Relaxed structures: R-3m KNdTe2(0001) on P63/mmc BN(0001)

4 cells of KNdTe2(0001) on 13 of BN(0001), with [2-1-10] along [7-5-20]; the film is strained by −1.8% and −1.8% in the plane and +1.8% along its normal. The learned potential PET-MAD placed the film on the substrate, for up to three pairs of terminations. DFT then relaxed up to 6 Å on each side of the interface, with the rest of the substrate held and the rest of the film rigid, and the same atoms of each slab alone.

The interface (78 B, 12 K, 78 N, 12 Nd and 24 Te atoms), relaxed in r2SCAN+rVV10:
204
Lattice="-2.5023 8.6682 0 -6.2557 -6.5011 0 0 0 57.6" pbc="T T F"
B -6.239 -5.056 6.815
N -6.239 -3.612 6.814
N -3.737 -3.611 6.814
B -4.988 -2.889 6.815
N -7.49 -1.444 6.814
N -4.988 -1.444 6.814
N -2.486 -1.444 6.814
B -6.239 -0.722 6.815
B -3.737 -0.722 6.815
B -1.234 -0.722 6.815
N -6.239 0.723 6.814
N -3.737 0.723 6.814
N -1.235 0.723 6.814
B -7.49 1.445 6.815
B -4.988 1.445 6.815
B -2.486 1.445 6.815
N -7.49 2.89 6.814
N -4.988 2.89 6.814
N -2.486 2.89 6.814
B -6.239 3.612 6.815
B -3.737 3.612 6.815
B -1.235 3.612 6.815
N -3.737 5.057 6.814
B -4.988 5.779 6.815
B -2.486 5.779 6.815
N -2.486 7.224 6.814
N -6.266 -5.066 10.138
B -6.265 -3.621 10.138
B -3.763 -3.621 10.138
N -5.014 -2.898 10.138
B -7.516 -1.454 10.138
B -5.014 -1.454 10.138
B -2.512 -1.454 10.138
N -6.266 -0.732 10.138
N -3.763 -0.732 10.138
N -1.261 -0.732 10.138
B -6.265 0.713 10.138
B -3.763 0.713 10.138
B -1.261 0.713 10.138
N -7.517 1.436 10.138
N -5.014 1.436 10.138
N -2.512 1.436 10.138
B -7.516 2.88 10.138
B -5.014 2.88 10.138
B -2.512 2.88 10.138
N -6.266 3.603 10.138
N -3.763 3.603 10.138
N -1.261 3.603 10.138
B -3.763 5.047 10.138
N -5.014 5.77 10.138
N -2.512 5.77 10.138
B -2.512 7.214 10.138
B -6.256 -5.056 13.506
N -6.256 -3.612 13.506
N -3.753 -3.612 13.506
B -5.005 -2.889 13.506
N -7.507 -1.445 13.506
N -5.005 -1.445 13.506
N -2.502 -1.445 13.506
B -6.256 -0.722 13.506
B -3.753 -0.722 13.506
B -1.251 -0.722 13.506
N -6.256 0.722 13.506
N -3.753 0.722 13.506
N -1.251 0.722 13.506
B -7.507 1.445 13.506
B -5.005 1.445 13.506
B -2.502 1.445 13.506
N -7.507 2.889 13.506
N -5.005 2.889 13.506
N -2.502 2.889 13.506
B -6.256 3.612 13.506
B -3.753 3.612 13.506
B -1.251 3.612 13.506
N -3.753 5.056 13.506
B -5.005 5.779 13.506
B -2.502 5.779 13.506
N -2.502 7.223 13.506
N -6.256 -5.056 16.742
B -6.256 -3.612 16.742
B -3.753 -3.612 16.742
N -5.005 -2.889 16.742
B -7.507 -1.445 16.742
B -5.005 -1.445 16.742
B -2.502 -1.445 16.742
N -6.256 -0.722 16.742
N -3.753 -0.722 16.742
N -1.251 -0.722 16.742
B -6.256 0.722 16.742
B -3.753 0.722 16.742
B -1.251 0.722 16.742
N -7.507 1.445 16.742
N -5.005 1.445 16.742
N -2.502 1.445 16.742
B -7.507 2.889 16.742
B -5.005 2.889 16.742
B -2.502 2.889 16.742
N -6.256 3.612 16.742
N -3.753 3.612 16.742
N -1.251 3.612 16.742
B -3.753 5.056 16.742
N -5.005 5.779 16.742
N -2.502 5.779 16.742
B -2.502 7.223 16.742
B -6.255 -5.045 20.082
N -6.255 -3.6 20.083
N -3.753 -3.6 20.082
B -5.004 -2.877 20.081
N -7.506 -1.433 20.081
N -5.004 -1.433 20.081
N -2.501 -1.433 20.08
B -6.255 -0.71 20.081
B -3.753 -0.71 20.08
B -1.25 -0.71 20.081
N -6.255 0.734 20.08
N -3.753 0.734 20.08
N -1.25 0.734 20.081
B -7.506 1.456 20.082
B -5.004 1.457 20.081
B -2.501 1.456 20.081
N -7.506 2.901 20.082
N -5.004 2.902 20.082
N -2.501 2.901 20.082
B -6.255 3.623 20.082
B -3.753 3.624 20.081
B -1.25 3.624 20.081
N -3.753 5.068 20.082
B -5.004 5.791 20.081
B -2.501 5.791 20.081
N -2.501 7.235 20.081
N -6.267 -5.033 23.428
B -6.269 -3.591 23.403
B -3.762 -3.589 23.397
N -5.016 -2.867 23.42
B -7.516 -1.418 23.419
B -5.016 -1.416 23.417
B -2.514 -1.418 23.42
N -6.267 -0.699 23.416
N -3.765 -0.699 23.418
N -1.263 -0.699 23.424
B -6.268 0.746 23.433
B -3.767 0.745 23.428
B -1.265 0.742 23.432
N -7.519 1.468 23.428
N -5.017 1.468 23.422
N -2.514 1.467 23.415
B -7.52 2.908 23.431
B -5.019 2.907 23.421
B -2.513 2.907 23.403
N -6.268 3.636 23.427
N -3.765 3.635 23.421
N -1.264 3.635 23.416
B -3.766 5.083 23.398
N -5.016 5.802 23.397
N -2.515 5.801 23.429
B -2.514 7.25 23.437
K -5.049 -3.541 26.464
K -3.16 4.072 26.459
Te -6.905 -1.654 28.375
Te -3.808 1.495 28.356
Te -8.189 2.57 28.36
Te -5.033 5.931 28.374
Nd -4.415 -0.966 30.202
Nd -1.297 2.25 30.157
Nd -5.676 3.333 30.157
Nd -2.539 6.616 30.204
Te -5.045 -3.509 31.987
Te -1.917 -0.259 31.987
Te -6.296 0.825 31.987
Te -3.168 4.076 31.987
K -6.921 -1.706 34.303
K -3.794 1.545 34.303
K -8.173 2.628 34.303
K -5.045 5.879 34.303
Te -4.419 -0.984 36.62
Te -1.291 2.266 36.62
Te -5.67 3.35 36.62
Te -2.542 6.601 36.62
Nd -5.045 -3.51 38.433
Nd -1.917 -0.259 38.433
Nd -6.296 0.824 38.433
Nd -3.168 4.075 38.433
Te -6.922 -1.703 40.248
Te -3.794 1.547 40.248
Te -8.173 2.631 40.248
Te -5.045 5.881 40.248
K -4.419 -0.983 42.563
K -1.291 2.267 42.563
K -5.67 3.351 42.563
K -2.542 6.601 42.563
Te -5.044 -3.512 44.881
Te -1.917 -0.262 44.881
Te -6.296 0.822 44.881
Te -3.168 4.072 44.881
Nd -6.915 -1.689 46.734
Nd -3.796 1.53 46.726
Nd -8.175 2.614 46.726
Nd -5.038 5.896 46.734
Te -4.407 -0.942 48.586
Te -1.299 2.237 48.6
Te -5.678 3.32 48.6
Te -2.531 6.643 48.586
K -5.038 -3.49 50.556
K -3.162 4.095 50.556

The strained slab of R-3m KNdTe2(0001) alone (12 K, 12 Nd and 24 Te atoms), relaxed in r2SCAN+rVV10:
48
Lattice="-2.5023 8.6682 0 -6.2557 -6.5011 0 0 0 38.4" pbc="T T F"
K -5.062 -3.518 7.203
K -3.185 4.067 7.203
Te -6.924 -1.654 9.137
Te -3.818 1.509 9.132
Te -8.197 2.592 9.132
Te -5.048 5.931 9.137
Nd -1.309 2.258 10.93
Nd -5.688 3.342 10.93
Nd -4.429 -0.958 10.967
Nd -2.552 6.627 10.967
Te -5.058 -3.501 12.753
Te -1.93 -0.25 12.753
Te -6.309 0.833 12.753
Te -3.181 4.084 12.753
K -6.935 -1.697 15.069
K -3.807 1.553 15.069
K -8.186 2.637 15.069
K -5.058 5.887 15.069
Te -4.432 -0.976 17.386
Te -1.304 2.275 17.386
Te -5.683 3.358 17.386
Te -2.555 6.609 17.386
Nd -5.058 -3.501 19.199
Nd -1.93 -0.251 19.199
Nd -6.309 0.833 19.199
Nd -3.181 4.083 19.199
Te -6.935 -1.695 21.014
Te -3.807 1.556 21.014
Te -8.186 2.639 21.014
Te -5.058 5.89 21.014
K -4.432 -0.975 23.329
K -1.304 2.276 23.329
K -5.684 3.359 23.329
K -2.556 6.61 23.329
Te -5.058 -3.504 25.646
Te -1.93 -0.253 25.646
Te -6.309 0.83 25.646
Te -3.181 4.081 25.646
Nd -6.928 -1.68 27.5
Nd -3.809 1.538 27.492
Nd -8.188 2.622 27.492
Nd -5.051 5.904 27.5
Te -4.42 -0.934 29.352
Te -1.312 2.245 29.366
Te -5.691 3.329 29.366
Te -2.544 6.651 29.352
K -5.051 -3.481 31.322
K -3.175 4.103 31.322
